Relaxed point defects in LiVO2 (P63/mmc)

Each is one defect in a periodic cell, named by the atoms that it adds and removes. Nearby atoms may have rearranged, and its site needn't be the most stable one. Unless it was free, the lattice is the bulk crystal's, which may come from another functional.

One interstitial V atom (Li26O52V27, charge +5), loosely relaxed in r2SCAN:
105
Lattice="9.5084 -2.3527 0 6.7917 7.0582 0 0 0 10.0786" pbc="T T T"
Li 9.449 -2.323 0.013
Li 5.531 0.034 0.006
Li 8.152 0.127 0.006
Li 10.73 0.109 0.004
Li 6.774 2.386 0
Li 4.172 2.47 0.007
Li 7.989 4.646 0.006
Li 5.393 4.757 0.01
Li 12.288 3.99 0.375
O 1.338 0.838 1.24
O 4.054 0.829 1.234
O 9.474 5.569 1.237
O 8.146 -1.501 1.327
O 6.783 0.832 1.31
O 12.209 0.821 1.314
O 9.493 0.851 1.308
O 5.416 3.196 1.311
O 8.132 3.188 1.304
O 10.882 3.212 1.303
O 13.559 3.199 1.341
O 6.759 5.545 1.312
O 12.22 5.521 1.328
V 4.065 -0.735 2.53
V 6.781 -0.732 2.543
V 9.483 -0.719 2.524
V 2.697 1.625 2.521
V 5.428 1.622 2.514
V 8.135 1.624 2.523
V 10.854 1.629 2.529
V 4.055 3.975 2.54
V 6.764 3.973 2.526
V 9.484 3.968 2.52
V 14.924 3.976 2.547
V 8.114 6.324 2.526
V 12.213 3.975 2.619
O 8.141 -1.51 3.745
O 1.34 0.837 3.717
O 4.054 0.838 3.713
O 6.772 0.841 3.73
O 9.492 0.839 3.729
O 12.203 0.826 3.734
O 5.414 3.179 3.732
O 8.128 3.194 3.725
O 6.776 5.54 3.74
O 9.484 5.546 3.715
O 10.83 3.185 3.752
O 13.577 3.178 3.773
O 12.203 5.559 3.767
Li 9.484 -2.311 5.044
Li 2.688 0.047 5.04
Li 5.407 0.049 5.046
Li 8.125 0.048 5.037
Li 10.838 0.04 5.037
Li 4.051 2.392 5.04
Li 6.765 2.398 5.034
Li 9.477 2.397 5.034
Li 5.411 4.746 5.048
Li 8.12 4.749 5.037
Li 12.201 2.385 5.054
Li 10.833 4.756 5.051
Li 13.564 4.752 5.06
O 9.482 -0.749 6.348
O 8.113 1.604 6.34
O 10.832 1.594 6.344
O 6.756 3.961 6.349
O 9.468 3.961 6.337
O 12.19 3.957 6.343
O 4.039 -0.745 6.37
O 6.752 -0.745 6.352
O 2.685 1.598 6.373
O 5.396 1.603 6.355
O 4.043 3.947 6.352
O 14.918 3.957 6.352
O 8.117 6.312 6.367
V 8.119 -1.524 7.544
V 9.466 0.817 7.548
V 8.109 3.166 7.544
V 10.819 3.161 7.535
V 13.554 3.17 7.546
V 1.317 0.821 7.566
V 4.049 0.819 7.569
V 6.763 0.828 7.552
V 12.192 0.825 7.557
V 5.407 3.169 7.555
V 6.751 5.519 7.566
V 9.469 5.514 7.551
V 12.197 5.518 7.557
O 12.179 3.942 8.737
O 4.028 -0.758 8.85
O 6.767 -0.74 8.766
O 9.467 -0.749 8.776
O 5.406 1.602 8.777
O 8.115 1.608 8.761
O 10.818 1.6 8.762
O 9.45 3.942 8.758
O 4.045 3.957 8.77
O 6.75 3.951 8.768
O 14.912 3.958 8.771
O 8.133 6.311 8.849
O 2.683 1.615 8.854
Li 12.168 2.038 9.993
Li 10.525 4.724 10.016
Li 13.929 4.973 9.996
V 2.692 0.088 10.074
Li 9.447 2.386 10.069

One interstitial V atom (Li26O52V27, charge -1), loosely relaxed in r2SCAN:
105
Lattice="9.5084 -2.3527 0 6.7917 7.0582 0 0 0 10.0786" pbc="T T T"
Li 8.151 -0.012 0.024
Li 6.819 2.338 0.023
Li 9.509 2.377 0.023
Li 5.423 4.705 0.026
Li 8.128 4.693 0.025
Li 10.874 4.708 0.022
Li 13.585 4.702 0.014
O 1.165 0.673 1.114
O 4.272 0.674 1.115
O 12.224 1.011 1.12
O 8.122 -1.573 1.266
O 6.837 0.778 1.269
O 9.514 0.791 1.266
O 5.436 3.13 1.268
O 8.151 3.138 1.273
O 10.849 3.178 1.269
O 13.593 3.164 1.266
O 6.765 5.456 1.269
O 9.501 5.493 1.266
O 12.245 5.467 1.263
V 2.72 1.569 1.553
V 4.104 -0.794 2.5
V 6.797 -0.791 2.5
V 9.487 -0.797 2.5
V 5.464 1.547 2.5
V 8.168 1.565 2.501
V 10.87 1.607 2.502
V 4.07 3.948 2.502
V 6.78 3.91 2.501
V 9.505 3.944 2.502
V 12.229 3.933 2.501
V 14.93 3.923 2.501
V 8.118 6.261 2.5
V 2.716 1.571 3.444
O 8.122 -1.573 3.735
O 6.837 0.778 3.732
O 9.514 0.79 3.735
O 5.436 3.129 3.734
O 8.151 3.138 3.729
O 10.849 3.178 3.734
O 13.592 3.164 3.736
O 6.764 5.456 3.732
O 9.501 5.494 3.736
O 12.245 5.468 3.737
O 1.164 0.673 3.886
O 4.271 0.674 3.883
O 12.223 1.01 3.888
Li 5.512 -0.041 5.039
Li 8.153 -0.009 4.978
Li 6.811 2.341 4.978
Li 9.505 2.378 4.98
Li 12.222 2.443 5.041
Li 5.425 4.709 4.979
Li 8.127 4.693 4.977
Li 10.873 4.711 4.978
Li 13.583 4.705 4.988
Li 16.224 4.659 5.04
Li 2.711 -0.174 5.142
Li 10.722 0.09 5.14
Li 4.225 2.437 5.142
O 4.08 -0.8 6.329
O 6.797 -0.79 6.32
O 9.493 -0.784 6.328
O 2.716 1.567 6.313
O 5.452 1.567 6.328
O 8.152 1.569 6.315
O 10.857 1.583 6.331
O 4.084 3.932 6.33
O 6.792 3.918 6.315
O 9.505 3.92 6.316
O 12.225 3.927 6.322
O 14.935 3.916 6.32
O 8.141 6.256 6.329
V 8.146 -1.573 7.54
V 1.356 0.78 7.54
V 4.077 0.78 7.541
V 6.801 0.782 7.539
V 9.497 0.789 7.54
V 12.225 0.783 7.542
V 5.447 3.138 7.54
V 8.149 3.134 7.54
V 10.86 3.142 7.541
V 13.585 3.138 7.541
V 6.788 5.477 7.54
V 9.506 5.471 7.541
V 12.227 5.483 7.54
O 4.081 -0.8 8.751
O 6.798 -0.79 8.758
O 9.492 -0.785 8.751
O 2.717 1.566 8.767
O 5.453 1.566 8.751
O 8.152 1.569 8.764
O 10.856 1.582 8.751
O 4.084 3.931 8.752
O 6.792 3.917 8.764
O 9.505 3.92 8.765
O 12.225 3.926 8.76
O 14.936 3.916 8.759
O 8.14 6.256 8.751
Li 2.712 -0.174 9.938
Li 10.71 0.081 9.941
Li 4.239 2.424 9.937
Li 5.511 -0.048 10.039
Li 12.224 2.438 10.038
Li 16.227 4.654 10.039

One interstitial V atom (Li26O52V27, charge -3), loosely relaxed in r2SCAN:
105
Lattice="9.5084 -2.3527 0 6.7917 7.0582 0 0 0 10.0786" pbc="T T T"
Li 9.492 -2.339 0.037
Li 5.406 0.011 0.026
Li 4.032 2.328 0.038
Li 12.25 2.349 0.009
Li 6.776 2.376 0.021
Li 5.412 4.69 0.017
Li 8.135 4.71 0.001
Li 10.9 4.708 0.009
Li 13.571 4.715 0.002
Li 2.646 0.007 0.114
O 1.299 1.008 1.133
O 9.464 0.99 1.144
O 8.045 -1.522 1.176
O 5.347 3.09 1.23
O 10.959 3.116 1.22
O 13.567 3.134 1.243
O 6.703 5.42 1.225
O 9.618 5.395 1.219
O 4.031 0.768 1.298
O 6.748 0.818 1.251
O 12.231 0.803 1.263
O 8.118 3.198 1.266
O 12.22 5.505 1.27
V 9.33 -0.514 2.304
V 4.1 -0.782 2.524
V 6.765 -0.765 2.488
V 5.396 1.556 2.507
V 10.883 1.585 2.481
V 8.095 1.66 2.478
V 6.61 3.843 2.507
V 9.687 3.798 2.505
V 4.043 3.924 2.508
V 12.257 3.92 2.505
V 14.871 3.929 2.483
V 2.685 1.61 2.564
V 8.215 5.439 2.556
V 0.877 0.127 2.763
O 8.198 -1.522 3.694
O 4.118 0.759 3.744
O 6.782 0.802 3.735
O 9.469 0.843 3.7
O 8.128 3.158 3.749
O 12.223 0.82 3.762
O 5.351 3.097 3.79
O 10.947 3.082 3.784
O 13.579 3.15 3.752
O 9.653 5.335 3.835
O 6.694 5.46 3.844
O 12.261 5.494 3.754
O 1.647 0.85 4.234
Li 2.856 -0.147 5.048
Li 5.467 0.009 5.002
Li 8.169 0.017 4.96
Li 10.851 0.087 5.014
Li 4.008 2.299 5.003
Li 12.256 2.343 5.011
Li 6.774 2.361 4.988
Li 9.489 2.376 4.979
Li 10.939 4.648 5.022
Li 5.409 4.689 5.019
Li 13.633 4.723 4.982
Li 8.146 4.678 5.065
Li 0.074 0.049 5.165
O 6.802 -0.773 6.322
O 5.433 1.575 6.338
O 8.155 1.583 6.32
O 10.877 1.58 6.333
O 4.08 3.931 6.339
O 6.793 3.929 6.341
O 9.518 3.931 6.341
O 12.242 3.931 6.33
O 14.952 3.937 6.341
O 4.093 -0.776 6.354
O 9.511 -0.763 6.352
O 2.751 1.594 6.405
O 8.164 6.269 6.378
V 6.797 0.797 7.544
V 8.156 -1.553 7.558
V 1.375 0.799 7.58
V 4.084 0.796 7.58
V 9.513 0.8 7.551
V 12.237 0.795 7.57
V 5.438 3.144 7.557
V 8.154 3.146 7.55
V 10.877 3.148 7.551
V 13.594 3.147 7.555
V 6.798 5.496 7.572
V 9.518 5.497 7.577
V 12.238 5.499 7.553
O 4.092 -0.779 8.786
O 6.792 -0.766 8.765
O 9.504 -0.758 8.772
O 2.729 1.587 8.801
O 5.444 1.578 8.781
O 8.148 1.588 8.76
O 10.875 1.592 8.767
O 4.083 3.936 8.78
O 6.794 3.923 8.777
O 9.517 3.925 8.775
O 12.237 3.933 8.771
O 14.941 3.934 8.776
O 8.154 6.283 8.803
Li 8.11 0.049 10.045
Li 10.854 0.105 10.063
Li 9.493 2.445 10.063

One interstitial V atom (Li26O52V27, charge +2, atomic moments summing to 2.8 μB), loosely relaxed in r2SCAN:
105
Lattice="9.5084 -2.3527 0 6.7917 7.0582 0 0 0 10.0786" pbc="T T T"
Li 2.789 -0.122 0.003
Li 8.066 -0.092 0.002
V 10.917 -0.076 0.004
Li 5.483 0.03 0.009
Li 12.278 2.371 -0.001
Li 13.686 4.652 0.01
Li 6.754 6.997 0.006
Li 9.576 3.935 0.378
O 8.186 -1.607 1.311
O 1.391 0.717 1.324
O 4.102 0.741 1.309
O 9.534 0.734 1.316
O 6.828 0.752 1.305
O 12.264 0.75 1.315
O 5.469 3.1 1.301
O 8.213 3.115 1.301
O 10.883 3.111 1.321
O 13.607 3.1 1.307
O 9.545 5.436 1.331
O 6.805 5.457 1.317
O 12.28 5.464 1.322
V 4.116 -0.819 2.547
V 6.828 -0.817 2.538
V 5.467 1.531 2.529
V 8.171 1.535 2.542
V 4.117 3.888 2.535
V 6.819 3.883 2.533
V 12.262 3.887 2.544
V 14.964 3.883 2.537
V 9.531 -0.834 2.561
V 2.76 1.522 2.558
V 10.901 1.538 2.563
V 9.543 3.886 2.62
V 8.177 6.221 2.553
O 6.821 0.747 3.749
O 5.464 3.096 3.744
O 8.176 -1.612 3.759
O 1.388 0.737 3.762
O 4.115 0.746 3.756
O 9.534 0.743 3.759
O 12.265 0.743 3.757
O 8.164 3.091 3.77
O 10.912 3.093 3.784
O 13.616 3.095 3.752
O 6.814 5.444 3.754
O 9.541 5.462 3.783
O 12.263 5.453 3.758
Li 2.747 -0.047 5.049
Li 5.461 -0.044 5.043
Li 8.168 -0.048 5.043
Li 10.895 -0.049 5.044
Li 4.107 2.305 5.043
Li 6.813 2.307 5.041
Li 12.259 2.307 5.048
Li 5.458 4.655 5.041
Li 13.61 4.658 5.045
Li 6.812 7.007 5.045
Li 9.531 2.303 5.054
Li 8.166 4.661 5.054
Li 10.902 4.665 5.058
O 4.1 -0.835 6.33
O 6.813 -0.836 6.329
O 9.524 -0.842 6.324
O 2.745 1.514 6.326
O 5.455 1.517 6.329
O 8.162 1.515 6.321
O 10.889 1.518 6.324
O 4.1 3.871 6.326
O 6.806 3.869 6.326
O 9.528 3.871 6.323
O 12.252 3.871 6.331
O 14.959 3.869 6.331
O 8.17 6.22 6.324
V 8.159 -1.629 7.545
V 1.378 0.718 7.525
V 4.113 0.724 7.542
V 6.807 0.726 7.546
V 9.516 0.729 7.518
V 12.256 0.735 7.527
V 5.451 3.084 7.547
V 8.16 3.08 7.534
V 10.891 3.091 7.534
V 13.609 3.08 7.549
V 6.807 5.436 7.54
V 9.528 5.438 7.54
V 12.252 5.439 7.54
O 9.522 3.861 8.74
O 4.103 -0.832 8.773
O 6.805 -0.843 8.777
O 9.519 -0.84 8.772
O 2.754 1.505 8.76
O 5.457 1.517 8.773
O 8.157 1.503 8.764
O 10.88 1.522 8.772
O 4.087 3.865 8.775
O 6.798 3.865 8.768
O 12.257 3.868 8.77
O 14.965 3.865 8.778
O 8.167 6.23 8.774
Li 9.431 2.015 10.001
Li 7.823 4.822 9.991
Li 11.284 4.867 9.993
Li 4.182 2.308 10.076
Li 6.807 2.318 10.07
Li 5.379 4.642 10.077

One interstitial V atom (Li26O52V27, charge -2, atomic moments summing to 0.9 μB), loosely relaxed in r2SCAN:
105
Lattice="9.5084 -2.3527 0 6.7917 7.0582 0 0 0 10.0786" pbc="T T T"
Li 9.492 -2.337 0.031
Li 5.408 0.008 0.022
Li 4.034 2.328 0.032
Li 12.249 2.349 0.007
Li 6.776 2.375 0.019
Li 5.414 4.692 0.012
Li 10.903 4.701 0.003
Li 2.647 0.004 0.112
O 8.04 -1.527 1.182
O 1.301 1.01 1.163
O 9.463 0.977 1.16
O 5.345 3.092 1.235
O 10.958 3.104 1.231
O 13.569 3.135 1.245
O 6.707 5.424 1.227
O 9.627 5.379 1.219
O 4.037 0.761 1.299
O 6.746 0.818 1.257
O 12.229 0.805 1.275
O 8.123 3.19 1.27
O 12.218 5.5 1.274
V 9.301 -0.522 2.315
V 4.102 -0.786 2.521
V 6.759 -0.766 2.487
V 5.395 1.556 2.506
V 10.883 1.579 2.491
V 8.097 1.655 2.479
V 6.612 3.846 2.501
V 9.688 3.792 2.507
V 4.043 3.929 2.509
V 12.257 3.915 2.504
V 14.875 3.93 2.484
V 8.229 5.428 2.545
V 2.727 1.626 2.564
V 0.889 0.099 2.77
O 8.174 -1.52 3.695
O 4.123 0.756 3.741
O 6.778 0.805 3.727
O 9.465 0.839 3.701
O 8.13 3.157 3.743
O 13.581 3.152 3.748
O 12.256 5.492 3.747
O 12.229 0.83 3.759
O 5.354 3.102 3.784
O 10.947 3.077 3.78
O 9.658 5.328 3.829
O 6.698 5.477 3.835
O 1.656 0.886 4.195
Li 2.845 -0.134 5.045
Li 5.467 0.007 5.004
Li 8.163 0.019 4.966
Li 10.854 0.097 5.03
Li 4.018 2.305 5.011
Li 12.258 2.348 5.018
Li 6.775 2.362 4.99
Li 9.487 2.375 4.984
Li 10.938 4.649 5.025
Li 5.413 4.696 5.02
Li 13.628 4.723 4.986
Li 8.148 4.677 5.068
Li 0.062 0.058 5.165
O 6.801 -0.771 6.323
O 5.432 1.577 6.336
O 8.154 1.583 6.321
O 10.875 1.582 6.335
O 4.079 3.931 6.34
O 6.794 3.93 6.34
O 9.519 3.931 6.342
O 12.24 3.933 6.33
O 14.951 3.938 6.341
O 4.091 -0.774 6.35
O 9.511 -0.762 6.352
O 2.749 1.594 6.403
O 8.164 6.273 6.371
V 6.795 0.796 7.545
V 8.153 -1.552 7.558
V 1.372 0.801 7.579
V 4.084 0.795 7.579
V 9.511 0.8 7.553
V 12.235 0.797 7.572
V 5.437 3.144 7.557
V 8.155 3.145 7.55
V 10.877 3.148 7.552
V 13.591 3.149 7.555
V 6.797 5.497 7.569
V 9.52 5.498 7.574
V 12.236 5.501 7.552
O 4.09 -0.777 8.784
O 6.791 -0.766 8.766
O 9.503 -0.759 8.773
O 2.727 1.587 8.8
O 5.443 1.579 8.781
O 8.147 1.587 8.762
O 10.873 1.592 8.77
O 4.082 3.937 8.779
O 6.795 3.924 8.774
O 9.517 3.926 8.773
O 12.236 3.935 8.771
O 14.942 3.935 8.773
O 8.155 6.283 8.798
Li 8.108 0.048 10.044
Li 10.852 0.097 10.067
Li 9.493 2.435 10.064
Li 8.137 4.704 10.069
Li 13.569 4.714 10.076

One interstitial O atom (Li26O53V26, charge -2), loosely relaxed in r2SCAN:
105
Lattice="9.5084 -2.3527 0 6.7917 7.0582 0 0 0 10.0786" pbc="T T T"
Li 5.467 -0.018 0.001
Li 6.802 2.344 0.049
Li 9.509 2.368 0.048
Li 12.221 2.39 0.002
Li 8.135 4.695 0.048
Li 10.868 4.715 0.048
Li 8.151 -0.007 0.05
Li 5.423 4.695 0.051
Li 13.58 4.704 0.051
O 2.69 1.568 0.534
O 8.1 -1.569 1.33
O 6.848 0.782 1.324
O 9.516 0.787 1.309
O 5.434 3.127 1.315
O 8.151 3.136 1.31
O 10.843 3.186 1.321
O 13.609 3.177 1.333
O 6.758 5.434 1.323
O 9.5 5.493 1.307
O 12.248 5.455 1.324
O 1.028 0.587 1.383
O 4.381 0.62 1.393
O 12.238 1.141 1.4
V 2.732 1.582 2.269
V 8.168 1.571 2.55
V 9.5 3.938 2.549
V 4.107 -0.819 2.562
V 6.797 -0.791 2.568
V 9.465 -0.794 2.559
V 5.491 1.553 2.565
V 10.855 1.623 2.562
V 6.787 3.908 2.552
V 12.229 3.935 2.568
V 14.933 3.922 2.569
V 4.093 3.974 2.572
V 8.109 6.232 2.558
O 1.384 0.796 3.72
O 4.071 0.789 3.739
O 12.227 0.775 3.739
O 8.144 -1.569 3.81
O 6.821 0.783 3.801
O 9.505 0.796 3.78
O 5.449 3.135 3.785
O 8.153 3.137 3.779
O 10.857 3.157 3.8
O 13.587 3.152 3.814
O 6.781 5.469 3.802
O 9.503 5.479 3.781
O 12.234 5.485 3.814
Li 2.72 0.033 4.938
Li 10.899 -0.015 4.938
Li 4.048 2.335 4.943
Li 0.013 0.002 5.007
Li 5.43 0.006 5.012
Li 8.158 0.004 5.031
Li 12.223 2.345 5.011
Li 6.795 2.356 5.029
Li 9.507 2.351 5.026
Li 5.437 4.699 5.034
Li 8.155 4.702 5.026
Li 10.861 4.707 5.03
Li 13.585 4.707 5.044
O 2.717 1.567 6.204
O 4.084 -0.805 6.305
O 6.794 -0.787 6.341
O 9.488 -0.784 6.303
O 5.457 1.569 6.306
O 8.149 1.573 6.338
O 10.855 1.587 6.305
O 4.088 3.937 6.305
O 6.798 3.917 6.339
O 9.504 3.917 6.338
O 12.226 3.923 6.341
O 14.938 3.919 6.341
O 8.14 6.253 6.303
V 1.355 0.779 7.467
V 4.08 0.779 7.468
V 9.509 0.781 7.538
V 12.226 0.785 7.468
V 5.433 3.134 7.54
V 9.508 5.487 7.539
V 8.149 -1.573 7.554
V 6.796 0.78 7.555
V 8.151 3.134 7.567
V 10.866 3.138 7.555
V 13.582 3.135 7.555
V 6.789 5.483 7.554
V 12.227 5.487 7.556
O 2.721 1.566 8.501
O 9.523 -0.79 8.75
O 8.152 6.286 8.749
O 4.069 -0.769 8.752
O 6.795 -0.784 8.786
O 5.421 1.563 8.752
O 8.156 1.564 8.786
O 10.877 1.557 8.752
O 4.064 3.908 8.753
O 6.786 3.917 8.786
O 9.509 3.927 8.786
O 12.224 3.922 8.787
O 14.94 3.917 8.785
Li 10.741 0.061 10.042
Li 2.698 -0.126 10.053
Li 4.173 2.398 10.053
Li 16.255 4.673 10.076

One interstitial O atom (Li26O53V26, charge -1, atomic moments summing to 0.9 μB), loosely relaxed in r2SCAN:
105
Lattice="9.5084 -2.3527 0 6.7917 7.0582 0 0 0 10.0786" pbc="T T T"
Li 8.152 -0.005 0.032
Li 6.805 2.345 0.03
Li 9.507 2.368 0.03
Li 5.426 4.7 0.033
Li 8.137 4.695 0.03
Li 10.868 4.712 0.03
Li 13.583 4.705 0.032
O 2.709 1.573 0.525
O 8.107 -1.57 1.336
O 6.85 0.78 1.329
O 9.526 0.785 1.317
O 5.426 3.122 1.319
O 8.15 3.136 1.313
O 10.842 3.188 1.329
O 13.605 3.176 1.336
O 6.76 5.439 1.329
O 9.5 5.501 1.318
O 12.248 5.454 1.333
O 1.057 0.605 1.41
O 4.374 0.614 1.406
O 12.228 1.133 1.411
V 2.715 1.571 2.249
V 8.173 1.572 2.549
V 6.782 3.901 2.55
V 9.495 3.938 2.549
V 4.121 -0.822 2.567
V 6.797 -0.791 2.568
V 9.453 -0.804 2.569
V 5.499 1.539 2.566
V 10.858 1.639 2.567
V 12.227 3.933 2.568
V 14.932 3.921 2.569
V 4.085 3.984 2.571
V 8.091 6.229 2.567
O 1.363 0.784 3.721
O 4.076 0.785 3.721
O 12.224 0.783 3.722
O 8.138 -1.572 3.808
O 6.825 0.782 3.796
O 9.514 0.792 3.773
O 5.438 3.128 3.773
O 8.15 3.136 3.774
O 10.852 3.164 3.797
O 13.586 3.152 3.809
O 6.774 5.461 3.798
O 9.501 5.489 3.772
O 12.235 5.481 3.808
Li 2.718 0.028 4.958
Li 5.436 0.002 5.032
Li 8.159 0.005 5.048
Li 10.893 -0.014 4.959
Li 4.051 2.336 4.959
Li 6.795 2.357 5.043
Li 9.503 2.352 5.043
Li 12.222 2.353 5.033
Li 8.154 4.7 5.042
Li 10.858 4.709 5.048
Li 6.793 7.053 5.032
Li 5.435 4.695 5.05
Li 13.584 4.706 5.063
O 2.718 1.568 6.203
O 4.084 -0.804 6.304
O 6.795 -0.788 6.341
O 9.489 -0.784 6.304
O 5.456 1.568 6.303
O 8.149 1.573 6.338
O 10.856 1.586 6.303
O 4.087 3.937 6.304
O 6.798 3.918 6.339
O 9.504 3.917 6.338
O 12.226 3.924 6.341
O 14.939 3.919 6.341
O 8.14 6.253 6.303
V 1.355 0.778 7.467
V 4.08 0.779 7.468
V 9.51 0.783 7.538
V 12.226 0.786 7.468
V 5.434 3.132 7.539
V 9.507 5.488 7.538
V 8.151 -1.573 7.555
V 6.795 0.781 7.554
V 8.151 3.134 7.566
V 10.866 3.138 7.554
V 13.582 3.135 7.555
V 6.79 5.484 7.555
V 12.227 5.488 7.555
O 2.719 1.566 8.502
O 4.071 -0.769 8.752
O 6.796 -0.784 8.786
O 9.525 -0.79 8.752
O 5.422 1.562 8.752
O 8.156 1.564 8.786
O 10.878 1.559 8.751
O 4.063 3.908 8.752
O 6.786 3.917 8.786
O 9.509 3.927 8.786
O 12.223 3.923 8.787
O 14.941 3.917 8.787
O 8.152 6.287 8.752
Li 2.708 -0.126 10.024
Li 10.75 0.065 10.016
Li 4.185 2.407 10.021
Li 5.463 -0.016 10.063
Li 12.221 2.385 10.063
Li 16.271 4.683 10.065

Li in place of one V atom (Li27O52V25, charge +2), loosely relaxed in r2SCAN:
104
Lattice="9.5084 -2.3527 0 6.7917 7.0582 0 0 0 10.0786" pbc="T T T"
Li 6.797 2.343 -0.001
Li 5.437 4.71 -0.001
Li 9.507 -2.31 0.066
Li 8.182 -0.026 0.064
Li 10.829 -0.024 0.063
O 8.071 -1.623 1.311
O 1.441 0.738 1.307
O 4.119 0.776 1.3
O 6.834 0.765 1.321
O 12.189 0.751 1.32
O 9.504 0.879 1.308
O 5.434 3.132 1.298
O 13.559 3.098 1.303
O 8.135 3.176 1.3
O 10.866 3.154 1.296
O 6.784 5.53 1.318
O 9.522 5.482 1.301
O 12.21 5.476 1.301
V 6.771 -0.851 2.516
V 4.088 -0.789 2.516
Li 9.506 -0.787 2.545
V 2.752 1.5 2.518
V 5.473 1.559 2.516
V 8.199 1.636 2.518
V 10.821 1.62 2.515
V 4.056 3.886 2.516
V 9.506 3.932 2.516
V 12.215 3.909 2.516
V 14.865 3.922 2.513
V 6.775 3.957 2.515
V 8.218 6.293 2.514
O 8.071 -1.622 3.721
O 1.441 0.739 3.726
O 4.118 0.777 3.731
O 6.834 0.765 3.712
O 12.189 0.752 3.711
O 9.503 0.877 3.726
O 5.435 3.133 3.733
O 13.559 3.098 3.729
O 8.134 3.176 3.732
O 10.867 3.155 3.736
O 6.784 5.53 3.713
O 9.523 5.482 3.731
O 12.211 5.477 3.731
Li 9.507 -2.32 4.973
Li 2.719 0.006 5.035
Li 5.455 -0.005 5.037
Li 8.177 -0.018 4.974
Li 10.829 -0.027 4.97
Li 4.068 2.348 5.034
Li 6.795 2.346 5.034
Li 9.503 2.349 5.036
Li 12.21 2.329 5.037
Li 5.435 4.709 5.032
Li 8.14 4.725 5.037
Li 10.867 4.704 5.045
Li 13.591 4.698 5.033
O 4.077 -0.784 6.341
O 6.793 -0.787 6.345
O 9.509 -0.786 6.342
O 2.717 1.569 6.344
O 5.434 1.566 6.341
O 8.148 1.565 6.344
O 10.864 1.565 6.344
O 4.073 3.917 6.34
O 6.791 3.919 6.341
O 9.505 3.92 6.341
O 12.225 3.918 6.341
O 14.942 3.918 6.344
O 8.148 6.275 6.344
V 8.153 -1.569 7.556
V 1.36 0.786 7.556
V 4.076 0.785 7.556
V 6.794 0.781 7.556
V 9.508 0.782 7.556
V 12.223 0.783 7.555
V 5.433 3.137 7.555
V 8.151 3.135 7.556
V 10.867 3.135 7.555
V 13.584 3.135 7.555
V 6.792 5.491 7.555
V 9.509 5.491 7.554
V 12.227 5.489 7.556
O 4.076 -0.785 8.769
O 6.792 -0.787 8.767
O 9.508 -0.786 8.771
O 2.717 1.568 8.767
O 5.434 1.567 8.77
O 8.148 1.566 8.767
O 10.865 1.566 8.767
O 4.073 3.918 8.769
O 6.79 3.92 8.769
O 9.507 3.921 8.768
O 12.225 3.916 8.769
O 14.941 3.917 8.766
O 8.149 6.274 8.765
Li 2.719 0.006 10.075
Li 5.457 -0.004 10.074
Li 4.067 2.349 10.077
Li 9.502 2.348 10.075
Li 12.211 2.33 10.073
Li 8.139 4.725 10.073
Li 10.868 4.704 10.065
Li 13.59 4.698 10.078

Li in place of one V atom (Li27O52V25, charge -2, atomic moments summing to 1.8 μB), loosely relaxed in r2SCAN:
104
Lattice="9.5084 -2.3527 0 6.7917 7.0582 0 0 0 10.0786" pbc="T T T"
Li 2.709 0.011 0.031
Li 5.457 -0.005 0.021
Li 4.064 2.346 0.022
Li 6.802 2.34 0.026
Li 9.503 2.338 0.033
Li 12.207 2.333 0.022
Li 5.436 4.716 0.023
Li 8.142 4.727 0.02
Li 10.868 4.705 0.013
Li 13.595 4.703 0.03
Li 9.506 -2.301 0.108
Li 8.193 -0.034 0.109
Li 10.817 -0.031 0.118
O 8.091 -1.615 1.281
O 1.411 0.735 1.278
O 4.114 0.774 1.273
O 6.817 0.774 1.301
O 9.49 0.849 1.286
O 12.219 0.771 1.285
O 5.436 3.137 1.284
O 13.558 3.111 1.283
O 8.14 3.172 1.284
O 10.862 3.157 1.275
O 6.787 5.512 1.301
O 9.526 5.483 1.282
O 12.213 5.479 1.279
V 4.088 -0.789 2.516
V 6.779 -0.838 2.516
Li 9.519 -0.771 2.528
V 2.745 1.533 2.516
V 5.453 1.564 2.516
V 8.191 1.618 2.516
V 10.85 1.592 2.516
V 4.063 3.905 2.516
V 6.781 3.939 2.516
V 9.509 3.935 2.516
V 12.209 3.913 2.516
V 14.881 3.922 2.516
V 8.203 6.292 2.516
O 6.817 0.773 3.731
O 9.49 0.848 3.747
O 12.219 0.771 3.747
O 5.436 3.136 3.749
O 13.558 3.111 3.749
O 8.14 3.172 3.749
O 6.787 5.512 3.731
O 8.092 -1.614 3.75
O 1.411 0.735 3.754
O 4.114 0.774 3.759
O 10.861 3.157 3.757
O 9.526 5.483 3.751
O 12.213 5.479 3.753
Li 9.506 -2.305 4.929
Li 8.191 -0.031 4.926
Li 10.818 -0.032 4.916
Li 2.709 0.012 5.001
Li 5.457 -0.005 5.011
Li 4.064 2.346 5.01
Li 6.802 2.341 5.006
Li 9.504 2.338 4.999
Li 12.207 2.333 5.01
Li 5.435 4.715 5.009
Li 8.143 4.726 5.012
Li 10.868 4.705 5.02
Li 13.595 4.704 5.002
O 4.076 -0.784 6.333
O 6.792 -0.787 6.337
O 9.508 -0.786 6.336
O 2.716 1.569 6.337
O 5.436 1.567 6.332
O 8.148 1.568 6.335
O 10.865 1.566 6.336
O 4.074 3.918 6.333
O 6.791 3.92 6.331
O 9.506 3.921 6.333
O 12.224 3.919 6.333
O 14.941 3.916 6.336
O 8.149 6.273 6.336
V 8.152 -1.573 7.556
V 1.357 0.782 7.556
V 4.074 0.782 7.556
V 6.796 0.778 7.556
V 9.507 0.78 7.556
V 12.219 0.78 7.556
V 5.433 3.134 7.556
V 8.15 3.134 7.556
V 10.865 3.132 7.556
V 13.582 3.133 7.555
V 6.792 5.489 7.556
V 9.507 5.489 7.556
V 12.226 5.486 7.556
O 4.076 -0.784 8.778
O 6.792 -0.787 8.774
O 9.508 -0.787 8.776
O 2.716 1.569 8.774
O 5.436 1.567 8.778
O 8.148 1.568 8.775
O 10.864 1.566 8.775
O 4.074 3.918 8.778
O 6.791 3.92 8.78
O 9.506 3.921 8.778
O 12.224 3.918 8.778
O 14.941 3.916 8.775
O 8.149 6.272 8.775
